Crystal record: Y2Cu2S (P-6m2)

This crystal was derived from Y2Cu2Te (P-6m2; itself a constructed crystal) by replacing Te by S.

Method
We optimised the atoms and lattice with plane-wave r2SCAN in VASP, keeping the symmetry. For comparison we relaxed it with the hybrid HSE06 (VASP), PBEsol (GPAW) and the machine-learned potential PET-OMat-S.

Computing times, on virtual CPUs of a shared Intel Xeon server
Method | k-points | One run
r2SCAN (VASP) | 11×11×5 | not given
r2SCAN (GPAW) | 11×11×5 | 1.7 min on 4 CPUs
PBEsol (GPAW) | 11×11×5 | 82 s on 2 CPUs
OFR2 (VASP) | 11×11×5 | not given
HSE06 (VASP) | 10×10×4 | not given
PET-OMat-S | n/a | under 1 s on 1 CPU
One run is the wall time to compute the 5-atom cell from scratch, at fixed geometry with those k-points, plus any analysis of its bands, orbitals and charges, which differs between methods. HSE06 (VASP) takes its exact exchange from every second k-point along each axis.

The formation energy's elemental references include the S8 molecule. HSE06 tends to make a metal's bands too wide and its moments too large, so a GGA is often nearer to measurement. The density of states is a broadened average over interpolated bands, and can be 20% or more from the value at the Fermi level itself.

Properties
Formation energy (eV/atom): r2SCAN gives −0.985, HSE06 gives −0.915, PBEsol gives −0.897, PET-OMat-S gives −0.865
Volume per atom (Å³): r2SCAN gives 20.46, HSE06 gives 20.62, PBEsol gives 19.83, PET-OMat-S gives 20.66
Bulk modulus (GPa): PET-OMat-S gives 78
Density of states at E_F (states/eV per atom): r2SCAN gives 0.55, HSE06 gives 0.40, PBEsol gives 0.60

It has no band gap in r2SCAN. It has none in HSE06 either.

Stability
At 0 K, PET-OMat-S finds no imaginary vibration in a supercell of 20 atoms.

Structure
Hexagonal, P-6m2 (No. 187), with a = 3.975 Å, c = 7.475 Å
Cu 1e (2/3, 1/3, 0), 1c (1/3, 2/3, 0)
Y 2g (0, 0, 0.255)
S 1f (2/3, 1/3, 1/2)